Relaxed surfaces of Ba2Mg2CuP3 (P63/mmc)

Miller indices refer to the conventional cell with roughly a = 4.3 Å, c = 24.4 Å. A slab's termination, or an adsorbate's site, needn't be the most stable one. Unless it was free, the lattice is the bulk crystal's, which may come from another functional.

A (10-12) slab (12 Ba, 6 Cu, 12 Mg and 18 P atoms), relaxed in r2SCAN+rVV10 with the first 20 atoms held:
48
Lattice="4.29 0 0 0 25.3549 0 0 0 28.6936" pbc="T T F"
Cu 0 4.343 11.979
P 2.145 17.02 11.979
P 2.145 3.98 13.163
Cu 0 16.657 13.163
P 0 8.512 13.257
Mg 2.145 21.922 13.481
Ba 0 1.472 13.689
Ba 2.145 14.15 13.689
Mg 0 11.029 14.028
P 2.145 24.44 14.253
P 0 20.826 14.441
Mg 2.145 8.882 14.665
Ba 0 5.762 15.004
Ba 2.145 18.439 15.004
Mg 0 23.344 15.212
P 2.145 11.399 15.437
Cu 2.145 3.254 15.531
P 0 15.931 15.531
P 0 2.891 16.715
Cu 2.145 15.568 16.715
Ba 0 7.981 8.054
Cu 2.145 5.365 8.927
P 0 5.141 9.627
P 2.145 9.541 9.627
Ba 2.145 2.392 10.051
Mg 0 23.025 10.228
P 0 0.182 10.649
Mg 2.145 11.93 10.657
P 2.145 21.91 10.846
Mg 0 9.898 11.117
Ba 0 19.354 11.315
Ba 2.145 6.862 11.602
Mg 2.145 24.47 11.694
P 0 12.397 11.829
P 2.145 7.514 16.864
Mg 0 20.796 16.999
Ba 0 13.049 17.091
Ba 2.145 0.557 17.379
Mg 2.145 10.013 17.576
P 0 23.356 17.848
Mg 0 7.981 18.036
P 2.145 19.729 18.045
Mg 2.145 22.241 18.465
Ba 0 17.519 18.642
P 0 10.37 19.067
P 2.145 14.77 19.066
Cu 0 14.546 19.767
Ba 2.145 11.93 20.639

A (0001) slab (4 Ba, 2 Cu, 4 Mg and 6 P atoms), relaxed in r2SCAN+rVV10:
16
Lattice="4.29 0 0 -2.145 3.7152 0 0 0 38.1755" pbc="T T F"
Mg 2.145 1.238 8.015
P 0 2.477 8.605
Ba 0 0 10.782
P 2.145 1.238 13.026
Cu 0 2.477 13.027
Ba 0 0 15.269
P 0 2.477 17.387
Mg 2.145 1.238 18.155
Mg 0 2.477 20.02
P 2.145 1.238 20.789
Ba 0 0 22.906
Cu 2.145 1.238 25.149
P 0 2.477 25.149
Ba 0 0 27.394
P 2.145 1.238 29.57
Mg 0 2.477 30.161

A (10-13) slab (32 Ba, 16 Cu, 32 Mg and 48 P atoms), relaxed in r2SCAN+rVV10 with the first 48 atoms held:
128
Lattice="8.5799 0 0 2.145 26.6812 0 0 0 29.1158" pbc="T T F"
P 4.29 11.522 12.455
P 8.58 11.522 12.455
P 2.145 2.92 12.589
P 6.435 2.92 12.589
P 2.145 20.998 12.723
P 6.435 20.998 12.723
Ba 4.29 0.364 12.777
Ba 8.58 0.364 12.777
Ba 4.29 18.557 12.963
Ba 8.58 18.557 12.963
P 4.29 24.604 13.018
P 8.58 24.604 13.018
P 2.145 16.002 13.151
P 6.435 16.002 13.151
P 4.29 7.399 13.285
P 8.58 7.399 13.285
Mg 2.145 23.39 13.822
Mg 6.435 23.39 13.822
Cu 4.29 15.484 14.277
Cu 8.58 15.484 14.277
Mg 4.29 9.791 14.385
Mg 8.58 9.791 14.385
Ba 2.145 12.929 14.465
Ba 6.435 12.929 14.465
Ba 4.29 4.44 14.651
Ba 8.58 4.44 14.651
Mg 2.145 7.578 14.731
Mg 6.435 7.578 14.731
Cu 2.145 1.885 14.839
Cu 6.435 1.885 14.839
Mg 2.145 20.66 15.293
Mg 6.435 20.66 15.293
P 2.145 9.97 15.831
P 6.435 9.97 15.831
P 4.29 1.368 15.964
P 8.58 1.368 15.964
P 4.29 19.446 16.098
P 8.58 19.446 16.098
Ba 4.29 25.493 16.152
Ba 8.58 25.493 16.152
Ba 2.145 17.005 16.339
Ba 6.435 17.005 16.339
P 2.145 23.052 16.393
P 6.435 23.052 16.393
P 4.29 14.45 16.527
P 8.58 14.45 16.527
P 2.145 5.847 16.661
P 6.435 5.847 16.661
Ba 4.29 7.509 8.077
Ba 8.58 7.509 8.077
Cu 2.144 4.799 8.62
Cu 6.434 4.799 8.62
Mg 4.29 11.925 8.626
Mg 8.58 11.925 8.626
Mg 2.145 23.778 8.818
Mg 6.435 23.778 8.818
P 2.145 12.954 9.028
P 6.435 12.954 9.028
Ba 2.145 1.733 9.272
Ba 6.435 1.733 9.272
P 4.289 4.508 9.282
P 8.579 4.508 9.282
P 4.29 22.6 9.28
P 8.58 22.6 9.28
Ba 2.145 20.044 9.432
Ba 6.435 20.044 9.432
P 2.145 26.193 9.62
P 6.435 26.193 9.62
P 2.145 8.877 9.814
P 6.435 8.877 9.814
P 4.29 17.771 10.012
P 8.58 17.771 10.012
Mg 4.29 24.968 10.501
Mg 8.58 24.968 10.501
Ba 4.29 14.751 10.837
Ba 8.58 14.751 10.837
Cu 2.145 17.197 10.887
Cu 6.435 17.197 10.887
Mg 2.145 11.363 11.008
Mg 6.435 11.363 11.008
Ba 2.145 5.993 11.449
Ba 6.435 5.993 11.449
Mg 4.29 9.133 11.364
Mg 8.58 9.133 11.364
Cu 4.29 3.393 11.493
Cu 8.58 3.393 11.493
Mg 4.29 22.181 11.896
Mg 8.58 22.181 11.896
Mg 4.29 21.869 17.22
Mg 8.58 21.869 17.22
Cu 2.145 13.976 17.623
Cu 6.435 13.976 17.623
Ba 4.29 11.377 17.666
Ba 8.58 11.377 17.666
Mg 2.145 8.236 17.752
Mg 6.435 8.236 17.752
Mg 4.29 6.006 18.107
Mg 8.58 6.006 18.107
Cu 4.29 0.173 18.229
Cu 8.58 0.173 18.229
Ba 2.145 2.619 18.279
Ba 6.435 2.619 18.279
Mg 4.29 19.083 18.614
Mg 8.58 19.083 18.614
P 4.29 26.28 19.103
P 8.58 26.28 19.103
P 4.29 8.492 19.302
P 8.58 8.492 19.302
P 2.145 17.858 19.495
P 6.435 17.858 19.495
Ba 2.145 24.007 19.683
Ba 6.435 24.007 19.683
P 2.146 12.861 19.834
P 6.436 12.861 19.834
Ba 4.29 15.637 19.844
Ba 8.58 15.637 19.844
P 4.29 21.45 19.836
P 8.58 21.45 19.836
P 4.29 4.416 20.087
P 8.58 4.416 20.087
Mg 2.145 20.273 20.298
Mg 6.435 20.273 20.298
Mg 2.145 5.444 20.49
Mg 6.435 5.444 20.49
Cu 4.291 12.571 20.496
Cu 8.581 12.571 20.496
Ba 2.145 9.86 21.039
Ba 6.435 9.86 21.039

A (0001) slab (8 Ba, 4 Cu, 8 Mg and 12 P atoms), relaxed in r2SCAN+rVV10 with the first 18 atoms held:
32
Lattice="4.29 0 0 -2.145 3.7152 0 0 0 62.4171" pbc="T T F"
Mg 2.145 1.238 18.155
Mg 0 2.477 20.021
P 2.145 1.238 20.788
Ba 0 0 22.905
Cu 2.145 1.238 25.148
P 0 2.477 25.148
Ba 0 0 27.391
P 2.145 1.238 29.509
Mg 0 2.477 30.275
Mg 2.145 1.238 32.142
P 0 2.477 32.908
Ba 0 0 35.026
P 2.145 1.238 37.269
Cu 0 2.477 37.269
Ba 0 0 39.512
P 0 2.477 41.63
Mg 2.145 1.238 42.396
Mg 0 2.477 44.263
Mg 2.145 1.238 8.015
P 0 2.477 8.605
Ba 0 0 10.782
P 2.145 1.238 13.026
Cu 0 2.477 13.027
Ba 0 0 15.269
P 0 2.477 17.387
P 2.145 1.238 45.03
Ba 0 0 47.148
Cu 2.145 1.238 49.391
P 0 2.477 49.391
Ba 0 0 51.635
P 2.145 1.238 53.812
Mg 0 2.477 54.402

A (10-12) slab (20 Ba, 10 Cu, 20 Mg and 30 P atoms), relaxed in r2SCAN+rVV10 with the first 32 atoms held:
80
Lattice="4.29 0 0 0 25.3549 0 0 0 35.7978" pbc="T T F"
P 0 20.826 14.441
Mg 2.145 8.882 14.665
Ba 0 5.762 15.004
Ba 2.145 18.439 15.004
Mg 0 23.344 15.212
P 2.145 11.399 15.437
Cu 2.145 3.254 15.531
P 0 15.931 15.531
P 0 2.891 16.715
Cu 2.145 15.568 16.715
P 2.145 7.423 16.809
Mg 0 20.834 17.033
Ba 2.145 0.383 17.242
Ba 0 13.061 17.242
Mg 2.145 9.94 17.58
P 0 23.351 17.805
P 2.145 19.738 17.993
Mg 0 7.793 18.217
Ba 2.145 4.673 18.556
Ba 0 17.35 18.556
Mg 2.145 22.255 18.764
P 0 10.31 18.989
Cu 0 2.165 19.083
P 2.145 14.843 19.083
P 2.145 1.802 20.267
Cu 0 14.48 20.267
P 0 6.334 20.361
Mg 2.145 19.745 20.586
Ba 2.145 11.972 20.794
Ba 0 24.649 20.794
Mg 0 8.852 21.132
P 2.145 22.262 21.357
Ba 0 7.917 8.041
Cu 2.145 5.332 8.958
P 2.145 9.465 9.623
P 0 5.087 9.65
Ba 2.145 2.363 10.015
Mg 0 23.036 10.219
Mg 2.145 11.857 10.601
P 0 0.18 10.68
P 2.145 21.927 10.83
Mg 0 9.849 11.119
Ba 0 19.406 11.332
Ba 2.145 6.852 11.616
Mg 2.145 24.457 11.704
P 0 12.371 11.75
Cu 0 4.267 11.986
P 2.145 17.201 12.201
P 2.145 3.923 13.086
Cu 0 16.756 13.163
P 0 8.491 13.283
Ba 2.145 14.296 13.46
Mg 2.145 21.879 13.466
Ba 0 1.419 13.703
Mg 0 11.06 14.019
P 2.145 24.442 14.265
P 0 18.646 21.533
Mg 2.145 6.673 21.779
Ba 2.145 16.315 22.095
Ba 0 3.438 22.338
Mg 0 21.209 22.332
P 2.145 9.242 22.515
Cu 2.145 0.978 22.635
P 0 13.81 22.711
P 0 0.532 23.597
Cu 2.145 13.466 23.812
P 2.145 5.362 24.048
Mg 0 18.631 24.093
Ba 0 10.882 24.182
Ba 2.145 23.682 24.465
Mg 2.145 7.885 24.679
P 0 21.161 24.967
P 2.145 17.553 25.118
Mg 0 5.877 25.197
Mg 2.145 20.052 25.579
Ba 0 15.37 25.783
P 2.145 12.647 26.147
P 0 8.268 26.175
Cu 0 12.401 26.84
Ba 2.145 9.817 27.757

A (10-14) slab (16 Ba, 8 Cu, 16 Mg and 24 P atoms), relaxed in r2SCAN+rVV10:
64
Lattice="4.29 0 0 0 28.4342 0 0 0 28.1349" pbc="T T F"
P 2.145 8.119 7.935
Mg 2.145 23.031 8.535
Ba 2.145 19.224 8.738
P 0 21.798 8.849
Ba 2.145 5.216 8.909
Mg 0 8.072 9.128
P 0 16.908 9.138
Cu 0 2.3 9.355
Mg 2.145 10.048 9.431
Ba 0 27.636 9.528
P 2.145 25.335 9.614
Ba 0 13.879 9.796
P 2.145 1.93 9.922
Cu 2.145 16.243 9.965
Mg 0 24.044 10.32
P 0 10.616 10.653
P 0 6.188 11.05
Mg 0 21.134 11.379
Cu 2.145 0.578 11.923
P 2.145 14.77 12.017
P 2.145 19.869 12.087
Ba 0 17.473 12.184
Ba 0 3.218 12.283
Mg 0 8.535 12.262
Mg 2.145 6.246 12.528
P 0 23.374 12.793
Ba 2.145 25.811 12.843
Ba 2.145 11.69 12.886
P 0 28.384 12.895
Cu 0 14.183 13.081
Mg 2.145 22.071 13.466
P 2.145 8.525 13.76
P 2.145 4.375 14.375
Mg 2.145 19.264 14.669
Cu 0 27.152 15.054
Ba 2.145 1.211 15.249
P 0 12.951 15.24
Ba 2.145 15.524 15.292
P 0 17.961 15.342
Mg 2.145 6.654 15.607
Mg 0 4.365 15.873
Ba 0 9.683 15.852
P 2.145 21.465 16.048
Ba 0 23.861 15.95
P 2.145 26.564 16.118
Cu 2.145 12.322 16.212
Mg 0 20.2 16.755
P 0 6.712 17.085
P 0 2.284 17.482
Mg 0 17.291 17.815
P 2.145 10.97 18.213
Cu 2.145 25.092 18.17
Ba 0 27.456 18.339
P 2.145 16 18.521
Ba 0 13.699 18.607
Mg 2.145 2.852 18.704
Cu 0 10.6 18.78
Mg 0 4.828 19.007
P 0 24.426 18.997
Ba 2.145 7.685 19.226
P 0 19.537 19.286
Ba 2.145 22.111 19.397
Mg 2.145 18.304 19.599
P 2.145 4.782 20.2

A (10-11) slab (12 Ba, 6 Cu, 12 Mg and 18 P atoms), relaxed in r2SCAN+rVV10 with the first 28 atoms held:
48
Lattice="4.29 0 0 2.145 24.5247 0 0 0 30.7616" pbc="T T F"
P 4.29 9.55 12.233
Ba 2.145 19.626 12.524
Mg 4.29 12.153 12.632
P 2.145 5.052 12.796
P 4.29 17.221 13.409
Mg 2.145 10.121 13.573
Ba 4.29 2.648 13.681
P 2.145 12.723 13.972
Mg 4.29 22.289 14.185
Ba 4.29 7.082 14.36
P 2.145 0.367 14.584
Cu 2.145 17.033 14.633
Cu 2.145 4.677 15.245
P 2.145 21.344 15.293
Ba 4.29 14.628 15.517
Mg 2.145 23.946 15.692
P 2.145 8.988 15.905
Ba 4.29 19.063 16.197
Mg 2.145 11.59 16.304
P 4.29 4.49 16.469
P 2.145 16.658 17.081
Mg 4.29 9.558 17.246
Ba 2.145 2.085 17.353
P 4.29 12.16 17.644
Mg 2.145 21.726 17.858
Ba 2.145 6.519 18.033
Cu 4.29 16.471 18.305
P 2.145 24.329 18.256
Cu 2.145 5.7 8.559
P 4.29 5.584 9.278
Ba 2.145 3.054 9.935
Ba 2.145 7.825 10.662
Mg 2.145 22.942 10.803
P 4.29 0.922 10.925
Cu 4.29 5.237 11.604
P 4.29 21.923 11.598
Mg 2.145 0.039 12.038
Ba 2.145 14.029 19.04
P 4.29 20.812 19.029
Mg 4.29 23.319 19.101
P 4.29 8.449 19.665
Ba 2.145 18.649 19.914
Mg 4.29 11.11 19.964
Mg 2.145 9.187 20.718
P 4.29 16.036 20.734
P 2.145 11.654 21.382
Cu 2.145 15.896 21.48
Ba 4.29 13.47 22.728

A (10-15) slab (16 Ba, 8 Cu, 16 Mg and 24 P atoms), relaxed in r2SCAN+rVV10 with the first 24 atoms held:
64
Lattice="4.29 0 0 2.145 30.5406 0 0 0 27.4437" pbc="T T F"
Ba 2.145 10.391 11.62
P 2.145 18.646 11.705
Cu 4.29 12.925 12.002
P 2.145 2.999 12.196
P 2.145 7.204 12.298
Cu 2.145 27.819 12.493
P 4.29 22.098 12.79
Ba 4.29 30.352 12.875
Ba 2.145 24.532 13.095
Mg 2.145 20.736 13.306
P 4.29 27.065 13.476
Mg 4.29 2.854 13.646
Mg 2.145 5.089 13.798
P 4.29 11.418 13.968
Mg 2.145 17.748 14.137
Ba 2.145 13.952 14.349
Ba 4.29 8.131 14.569
P 4.29 16.386 14.654
Cu 2.145 10.665 14.951
P 4.29 0.739 15.145
P 4.29 4.944 15.247
Cu 4.29 25.559 15.442
P 2.145 19.838 15.739
Ba 2.145 28.093 15.824
Ba 2.145 18.327 8.29
P 4.29 15.938 8.378
Mg 2.145 22.159 8.517
P 4.29 20.899 8.695
Mg 2.145 7.994 8.837
Ba 4.29 12.801 8.752
Cu 2.145 15.198 9.124
P 4.29 5.401 9.236
P 4.29 9.375 9.333
P 2.145 24.351 9.819
Ba 4.29 2.337 9.935
Cu 4.29 29.758 9.905
Ba 4.29 26.641 9.988
Mg 4.29 22.995 10.396
P 2.145 29.365 10.49
Mg 2.145 5.171 10.61
Mg 4.29 7.314 10.912
P 2.145 13.576 11.031
Mg 4.29 19.987 11.147
Ba 4.29 16.249 11.467
Ba 4.29 22.235 15.976
Mg 4.29 18.497 16.297
P 2.145 24.907 16.413
Mg 2.145 0.629 16.532
Mg 4.29 2.772 16.833
P 2.145 9.118 16.954
Mg 4.29 15.488 17.048
Ba 2.145 5.606 17.509
Cu 4.29 8.726 17.539
Ba 4.29 11.843 17.456
P 2.145 14.133 17.624
P 4.29 29.108 18.111
P 2.145 2.542 18.208
Cu 2.145 23.286 18.32
Mg 2.145 30.49 18.606
P 4.29 17.584 18.748
Ba 4.29 25.683 18.692
Mg 2.145 16.325 18.927
P 4.29 22.546 19.065
Ba 2.145 20.157 19.154

A (20-23) slab (24 Ba, 12 Cu, 24 Mg and 36 P atoms), relaxed in r2SCAN+rVV10 with the first 61 atoms held:
96
Lattice="4.29 0 0 2.145 49.748 0 0 0 31.2892" pbc="T T F"
P 2.145 25.005 12.354
P 4.29 41.899 12.426
P 4.29 9.046 12.498
Ba 4.29 31.718 12.627
P 2.145 4.519 12.728
P 2.145 37.372 12.656
P 4.29 21.414 12.799
Mg 4.29 11.612 13.088
Cu 2.145 29.254 13.331
Ba 4.29 2.055 13.432
Mg 4.29 23.98 13.389
Ba 2.145 19.073 13.532
Cu 2.145 41.622 13.633
Mg 4.29 46.896 13.575
Mg 2.145 9.516 13.876
P 4.29 16.609 14.236
P 4.29 49.462 14.165
P 2.145 33.504 14.308
Ba 4.29 39.158 14.337
Ba 4.29 6.428 14.437
P 2.145 12.082 14.466
P 4.29 28.977 14.538
P 2.145 45.872 14.61
Mg 2.145 36.07 14.898
Cu 2.145 3.964 15.142
Ba 2.145 26.513 15.242
Mg 2.145 48.438 15.2
Ba 4.29 43.531 15.342
Cu 2.145 16.332 15.443
Mg 4.29 21.606 15.385
Mg 4.29 33.974 15.687
P 4.29 24.172 15.975
P 2.145 41.067 16.047
P 2.145 8.214 16.119
Ba 4.29 13.868 16.148
Ba 2.145 30.886 16.248
P 4.29 3.687 16.348
P 4.29 36.54 16.277
P 2.145 20.582 16.42
Mg 2.145 10.78 16.708
Mg 2.145 23.148 17.01
Cu 4.29 28.422 16.952
Ba 2.145 1.223 17.053
Ba 4.29 18.241 17.153
Mg 2.145 46.064 17.195
Cu 4.29 40.79 17.254
Mg 4.29 8.684 17.497
P 2.145 48.63 17.785
P 2.145 15.777 17.857
P 4.29 32.672 17.929
Ba 2.145 38.326 17.958
Ba 2.145 5.595 18.058
P 4.29 11.25 18.087
P 2.145 28.145 18.159
P 4.29 45.039 18.231
Mg 4.29 35.238 18.519
Mg 4.29 47.605 18.821
Ba 4.29 25.681 18.863
Mg 2.145 20.774 19.006
Ba 2.145 42.698 18.963
Cu 4.29 15.499 19.064
Cu 2.145 5.453 8.553
Ba 2.145 32.689 9.124
P 4.29 5.29 9.258
Ba 2.145 2.699 9.732
Cu 4.29 30.039 10.103
Mg 2.145 47.741 10.27
P 4.29 0.504 10.556
P 4.29 34.352 10.612
Ba 2.145 7.427 10.807
P 2.145 29.873 10.845
P 4.29 46.666 10.962
Mg 4.29 36.798 11.501
Cu 4.29 4.782 11.551
Ba 4.29 27.198 11.567
Ba 2.145 44.181 11.591
Mg 4.29 49.287 11.597
Mg 2.145 22.488 12.05
Mg 2.145 34.787 12.097
Mg 2.145 33.23 19.089
Ba 2.145 13.012 19.612
P 2.145 23.327 19.655
P 4.29 7.402 19.831
P 4.29 40.114 19.777
P 2.145 35.67 19.988
P 4.29 19.752 20.095
Mg 4.29 10.032 20.321
Mg 4.29 22.259 20.389
Cu 2.145 39.94 20.527
Ba 2.145 17.567 20.837
Mg 2.145 8.058 20.934
P 4.29 14.876 21.455
Ba 4.29 37.314 21.489
P 2.145 10.471 21.777
Cu 2.145 14.698 22.186
Ba 4.29 12.176 23.248

A (10-13) slab (16 Ba, 8 Cu, 16 Mg and 24 P atoms), relaxed in r2SCAN+rVV10 with the first 31 atoms held:
64
Lattice="4.29 0 0 2.145 26.6812 0 0 0 30.4816" pbc="T T F"
Cu 4.29 15.484 12.267
Mg 4.29 9.791 12.375
Ba 2.145 12.929 12.455
Ba 4.29 4.44 12.641
Mg 2.145 7.578 12.721
Cu 2.145 1.885 12.829
Mg 2.145 20.66 13.284
P 2.145 9.97 13.821
P 4.29 1.368 13.955
P 4.29 19.446 14.088
Ba 4.29 25.493 14.143
Ba 2.145 17.005 14.329
P 2.145 23.052 14.383
P 4.29 14.45 14.517
P 2.145 5.847 14.651
Mg 4.29 21.838 15.188
Cu 2.145 13.932 15.642
Mg 2.145 8.239 15.751
Ba 4.29 11.377 15.831
Ba 2.145 2.888 16.017
Mg 4.29 6.026 16.097
Cu 4.29 0.333 16.205
Mg 4.29 19.108 16.659
P 4.29 8.418 17.196
P 4.29 26.497 17.33
P 2.145 17.894 17.464
Ba 2.145 23.941 17.518
Ba 4.29 15.453 17.705
P 4.29 21.5 17.759
P 2.145 12.898 17.893
P 4.29 4.295 18.027
P 2.145 8.926 8.044
Ba 2.145 6.209 9.22
Mg 4.29 9.097 9.293
Mg 2.145 11.095 9.251
Cu 4.29 3.137 9.941
Mg 4.29 22.16 10.203
P 4.29 11.518 10.51
Ba 4.29 0.144 10.612
P 2.145 2.853 10.589
P 2.145 20.977 10.672
Ba 4.29 18.409 10.841
P 4.29 24.577 11.001
P 4.29 7.313 11.305
P 2.145 16.054 11.436
Mg 2.145 23.389 11.855
Mg 2.145 20.298 18.586
Cu 4.29 12.425 18.991
Mg 4.29 6.812 19.15
Ba 2.145 9.84 19.051
Mg 2.145 4.787 19.249
Ba 4.29 0.996 19.386
Cu 4.29 25.341 19.641
Mg 2.145 17.506 19.985
P 2.145 24.799 20.516
P 2.145 6.89 20.637
P 4.29 16.303 20.868
Ba 4.29 22.44 21.031
P 4.29 11.315 21.191
Ba 2.145 14.034 21.215
P 2.145 19.911 21.201
Mg 4.29 18.712 21.654
Cu 2.145 10.932 21.874
Ba 4.29 8.316 22.466

A (10-15) slab (16 Ba, 8 Cu, 16 Mg and 24 P atoms), relaxed in r2SCAN+rVV10:
64
Lattice="4.29 0 0 2.145 30.5406 0 0 0 27.6977" pbc="T T F"
P 2.145 7.451 7.944
P 4.29 26.738 8.452
Ba 2.145 28.98 8.453
Ba 2.145 4.449 8.58
Cu 4.29 1.536 8.704
Mg 2.145 25.493 8.921
Mg 4.29 7.259 9.121
P 2.145 1.114 9.236
Mg 2.145 9.18 9.662
Ba 2.145 18.245 9.944
Mg 2.145 21.971 10.025
P 4.29 15.964 10.172
P 4.29 20.761 10.287
Ba 4.29 12.887 10.447
P 4.29 5.178 10.818
P 4.29 9.606 10.94
Cu 2.145 15.199 10.925
Cu 4.29 30.05 11.039
P 2.145 24.232 11.169
Ba 4.29 26.793 11.624
Ba 4.29 2.088 11.709
Mg 4.29 22.926 11.853
P 2.145 29.32 11.953
Mg 2.145 5.068 12.292
Mg 4.29 7.359 12.294
P 2.145 13.564 12.758
Mg 4.29 19.95 12.784
Ba 2.145 10.406 13.289
Ba 4.29 16.222 13.25
P 2.145 18.634 13.373
P 2.145 7.187 13.778
Cu 4.29 12.861 13.751
P 2.145 3.016 13.92
Cu 2.145 27.883 13.947
P 4.29 22.11 14.324
Ba 2.145 24.521 14.447
Ba 4.29 30.337 14.409
Mg 2.145 20.793 14.914
P 4.29 27.179 14.939
Mg 4.29 2.844 15.404
Mg 2.145 5.135 15.406
P 4.29 11.424 15.744
Mg 2.145 17.818 15.845
Ba 4.29 8.115 15.988
Ba 2.145 13.95 16.074
P 4.29 16.512 16.529
Cu 2.145 10.694 16.659
P 4.29 0.597 16.758
Cu 4.29 25.545 16.773
P 4.29 5.025 16.88
Ba 2.145 27.856 17.25
P 2.145 19.983 17.41
P 2.145 24.78 17.526
Mg 4.29 18.773 17.672
Ba 4.29 22.499 17.754
Mg 2.145 1.023 18.035
P 2.145 9.089 18.461
Mg 4.29 2.944 18.576
Mg 4.29 15.25 18.777
Cu 4.29 8.667 18.994
Ba 2.145 5.754 19.118
Ba 4.29 11.764 19.244
P 2.145 14.006 19.246
P 2.145 2.751 19.754

A (21-32) slab (32 Ba, 16 Cu, 32 Mg and 48 P atoms), relaxed in r2SCAN+rVV10 with the first 56 atoms held:
128
Lattice="11.3502 0 0 -3.2429 24.4038 0 0 0 27.8377" pbc="T T F"
Ba 10.539 3.307 11.568
Ba 3.243 15.509 11.568
Mg 5.675 12.59 11.701
P 1.621 1.15 11.79
P 0.811 22.123 11.863
Mg 8.107 10.682 11.952
Ba -0.811 7.764 12.085
Ba 3.243 19.966 12.085
Mg 4.054 0.334 12.166
Cu 1.621 5.481 12.291
P 8.107 13.298 12.255
P 5.675 17.683 12.291
P 4.054 5.428 12.756
P 1.621 9.813 12.793
Cu 8.107 17.63 12.756
Mg 5.675 22.777 12.882
Ba 6.486 3.145 12.963
Ba -0.811 15.347 12.963
Mg 1.621 12.429 13.096
P 8.918 0.988 13.185
Mg 4.054 10.521 13.347
P 8.107 21.961 13.258
Ba 6.486 7.602 13.48
Ba -0.811 19.804 13.48
Mg 0 0.173 13.561
P 4.054 13.136 13.65
Cu 8.918 5.32 13.686
P 1.621 17.522 13.686
P 0 5.266 14.151
P 8.918 9.652 14.188
Cu 4.054 17.468 14.151
Mg 1.621 22.615 14.276
Ba 2.432 2.984 14.358
Ba 6.486 15.186 14.358
Mg 8.918 12.267 14.491
P 4.864 0.827 14.579
Mg 0 10.359 14.741
P 4.054 21.8 14.653
Ba 2.432 7.44 14.874
Ba 6.486 19.642 14.874
Mg 7.297 0.011 14.956
P 0 12.975 15.044
Cu 4.864 5.158 15.081
P 8.918 17.36 15.081
P 7.297 5.104 15.546
Cu 0 17.306 15.546
P 4.864 9.49 15.583
Mg -2.432 22.453 15.671
Ba 9.729 2.822 15.753
Ba 2.432 15.024 15.753
Mg 4.864 12.105 15.886
P 0.811 0.665 15.974
P 0 21.638 16.048
Mg 7.297 10.198 16.136
Ba 9.729 7.279 16.269
Ba 2.432 19.481 16.269
Ba 0.254 8.485 7.921
P 2.469 10.401 8.581
Ba 7.262 3.447 8.651
P 4.93 5.814 8.74
Cu 2.688 5.914 8.675
Mg 6.52 23.307 8.869
P 9.723 1.466 8.962
Mg 2.514 12.916 9.123
P -2.443 22.439 9.055
Ba 7.218 8.021 9.243
Ba -0.084 20.005 9.215
Mg 4.712 11.148 9.349
P 4.923 13.618 9.486
Mg 0.587 0.491 9.573
P 2.307 18.093 9.704
Cu 9.878 5.79 9.904
P 0.803 5.925 9.914
P 9.731 10.085 9.914
Ba 3.261 3.357 10.136
Ba 7.257 15.749 10.11
P 5.685 1.324 10.372
Cu 4.419 17.915 10.386
P 4.852 22.299 10.444
Mg 2.555 23.204 10.381
Mg -1.493 12.538 10.547
Mg 0.875 10.817 10.554
Ba 7.266 20.187 10.587
Ba 3.299 8.022 10.706
Mg 8.165 0.548 10.774
P 0.781 13.441 10.851
Cu 5.634 5.598 10.951
P -1.674 17.906 11.031
P 8.043 5.592 11.288
P 5.733 9.953 11.36
Cu 0.752 17.781 11.42
Mg -1.626 22.869 11.449
Cu 0.869 5.007 16.417
Mg 0.004 24.323 16.388
P 7.239 12.835 16.478
P 4.929 17.196 16.549
P 3.296 4.882 16.807
Cu 7.338 17.19 16.887
P 0.84 9.347 16.986
Ba -1.677 14.766 17.132
Mg 4.807 22.239 17.064
Ba 5.705 2.601 17.251
Mg 3.114 10.25 17.291
Mg 0.747 11.97 17.284
P 8.12 0.489 17.394
Cu 8.553 4.873 17.452
P 7.287 21.464 17.466
Mg 7.174 23.987 17.456
Ba 5.714 7.039 17.728
Ba -1.64 19.431 17.702
P 3.24 12.703 17.924
P 0.819 16.863 17.924
Cu 3.094 16.997 17.933
P 10.665 4.695 18.134
Mg 1.035 22.296 18.265
P 8.049 9.17 18.351
Mg 8.26 11.64 18.489
Ba 1.705 2.782 18.623
Ba 5.754 14.767 18.595
Mg -0.893 9.872 18.715
P 4.065 0.349 18.782
P 3.248 21.322 18.876
Mg 3.209 23.885 18.969
P 8.042 16.974 19.098
Cu -1.067 16.874 19.163
Ba 5.709 19.34 19.186
P -0.847 12.387 19.257
Ba 1.368 14.303 19.916
